Relaxed surfaces of CdI2 (P-3m1)

Miller indices refer to the conventional cell with roughly a = 4.2 Å, c = 6.8 Å. A slab's termination, or an adsorbate's site, needn't be the most stable one. Unless it was free, the lattice is the bulk crystal's, which may come from another functional.

A (0001) slab (2 Cd and 4 I atoms), relaxed in r2SCAN+rVV10:
6
Lattice="4.2506 0 0 -2.1253 3.6811 0 0 0 24.7411" pbc="T T F"
I 2.125 1.227 7.19
Cd 0 0 8.911
I 0 2.454 10.632
I 2.125 1.227 14.109
Cd 0 0 15.83
I 0 2.454 17.551

A (01-13) slab (8 Cd and 16 I atoms), relaxed in r2SCAN+rVV10:
24
Lattice="4.2506 0 0 -2.1253 13.0318 0 0 0 29.6749" pbc="T T F"
I 2.125 1.763 7.304
Cd 2.125 12.888 8.395
I 0 10.963 8.495
I 0 5.024 9.117
Cd 2.125 3.103 9.97
I 0 1.188 10.95
I 2.125 8.207 11.056
Cd 0 6.267 11.851
I 2.125 4.321 12.701
I 0 11.312 13.053
Cd 2.125 9.366 13.838
I 0 7.411 14.622
I 0 1.394 15.053
Cd 0 12.47 15.837
I 2.125 10.524 16.622
I 2.125 4.483 16.974
Cd 0 2.537 17.824
I 2.125 0.597 18.619
I 0 7.616 18.725
Cd 2.125 5.701 19.705
I 0 3.78 20.558
I 2.125 10.873 21.18
Cd 0 8.948 21.28
I 2.125 7.042 22.371

A (10-13) slab (8 Cd and 16 I atoms), relaxed in r2SCAN+rVV10:
24
Lattice="4.2506 0 0 2.1253 13.0318 0 0 0 32.2808" pbc="T T F"
I 4.251 1.388 7.631
I 4.251 10.592 9.125
Cd 2.125 0.456 9.304
I 2.125 7.486 11.07
Cd 2.125 10.479 11.273
I 4.251 0.413 11.499
I 4.251 4.343 13.012
Cd 4.251 7.328 13.181
I 4.251 10.311 13.374
I 2.125 1.228 15.036
Cd 2.125 4.21 15.134
I 2.125 7.196 15.294
I 2.125 11.172 16.987
Cd 4.251 1.126 17.147
I 4.251 4.107 17.245
I 4.251 8.056 18.907
Cd 4.251 11.04 19.099
I 2.125 0.993 19.269
I 2.125 4.922 20.782
Cd 2.125 7.888 21.008
I 2.125 10.881 21.21
Cd 4.251 4.88 22.977
I 4.251 7.775 23.156
I 2.125 3.948 24.65

A (01-12) slab (6 Cd and 12 I atoms), relaxed in r2SCAN+rVV10:
18
Lattice="4.2506 0 0 0 10.1032 0 0 0 27.8124" pbc="T T F"
I 2.125 1.882 7.233
I 2.125 7.992 7.688
Cd 0 9.902 7.947
I 0 4.735 9.675
Cd 2.125 2.692 10.099
I 0 0.619 10.705
I 2.125 7.433 12.223
Cd 0 5.381 12.626
I 2.125 3.32 13.041
I 0 10.093 14.771
Cd 2.125 8.031 15.187
I 0 5.979 15.59
I 2.125 2.69 17.107
Cd 0 0.617 17.714
I 2.125 8.677 18.137
Cd 2.125 3.51 19.865
I 0 5.42 20.125
I 0 1.427 20.579

A (10-12) slab (6 Cd and 12 I atoms), relaxed in r2SCAN+rVV10:
18
Lattice="4.2506 0 0 0 10.1032 0 0 0 31.1736" pbc="T T F"
I 0 2.583 7.498
Cd 2.125 1.975 9.315
I 2.125 9.196 9.683
I 0 2.345 11.476
Cd 0 9.492 11.812
I 0 6.516 12.192
I 2.125 9.731 13.906
Cd 2.125 6.771 14.303
I 2.125 3.833 14.774
I 0 7.073 16.4
Cd 0 4.135 16.87
I 0 1.175 17.267
I 2.125 4.39 18.982
Cd 2.125 1.414 19.362
I 2.125 8.561 19.697
I 0 1.71 21.49
Cd 0 8.931 21.859
I 2.125 8.323 23.676

A (01-11) slab (5 Cd and 10 I atoms), relaxed in r2SCAN+rVV10:
15
Lattice="4.2506 0 0 -2.1253 7.8373 0 0 0 27.929" pbc="T T F"
I -0.016 5.835 6.872
I 2.122 1.937 7.714
Cd 2.111 7.572 7.707
I 2.117 7.424 10.588
Cd 2.122 1.735 10.684
I 0 3.804 10.956
I 2.122 1.381 13.687
Cd 0 3.458 13.965
I 2.129 5.535 14.242
I 0 3.112 16.973
Cd 2.129 5.181 17.245
I 0.008 7.33 17.341
I 2.129 4.979 20.215
Cd 0.014 7.181 20.222
I 0.016 1.081 21.057

A (0001) slab (3 Cd and 6 I atoms), relaxed in r2SCAN+rVV10 with the first 3 atoms held:
9
Lattice="4.2506 0 0 -2.1253 3.6811 0 0 0 31.6601" pbc="T T F"
I 2.125 1.227 14.109
Cd 0 0 15.83
I 0 2.454 17.551
I 2.125 1.227 7.19
Cd 0 0 8.911
I 0 2.454 10.632
I 2.125 1.227 21.028
Cd 0 0 22.749
I 0 2.454 24.47
